Relaxed structures: Fm-3m Rh(110) on P4/mmm FePt(100)

1 cell of Rh(110) on 1 of FePt(100), with [1-10] along [010]; the film is strained by +1.6% and −2.2% in the plane and +0.7% along its normal. The learned potential PET-MAD placed the film on the substrate, for up to three pairs of terminations. DFT then relaxed up to 6 Å on each side of the interface, with the rest of the substrate held and the rest of the film rigid, and the same atoms of each slab alone.

The interface (Fe5Pt5Rh9), relaxed in r2SCAN+rVV10:
19
Lattice="2.7272 0 0 0 3.7091 0 0 0 38.4" pbc="T T F"
Pt 1.364 1.855 7.12
Fe 0 0 8.484
Pt 1.364 1.855 9.847
Fe 0 0 11.211
Pt 1.364 1.855 12.575
Fe 0 0 13.938
Pt 1.364 1.855 15.286
Fe 0.001 0 16.627
Pt 1.365 1.855 18.002
Fe 0.002 0.001 19.382
Rh 1.365 1.856 20.674
Rh 0.002 0.002 22.023
Rh 1.366 1.856 23.353
Rh 0.002 0.002 24.718
Rh 1.366 1.856 26.072
Rh 0.002 0.002 27.37
Rh 1.367 1.857 28.748
Rh 0.003 0.002 30.111
Rh 1.37 1.854 31.327

The strained slab of Fm-3m Rh(110) alone (Rh9), relaxed in r2SCAN+rVV10:
9
Lattice="2.7272 0 0 0 3.7091 0 0 0 24" pbc="T T F"
Rh 1.365 1.858 6.714
Rh 0.001 0.003 7.948
Rh 1.364 1.858 9.304
Rh 0 0.003 10.659
Rh 1.364 1.858 12.011
Rh 0.001 0.003 13.309
Rh 1.365 1.859 14.687
Rh 0.001 0.003 16.05
Rh 1.368 1.856 17.266
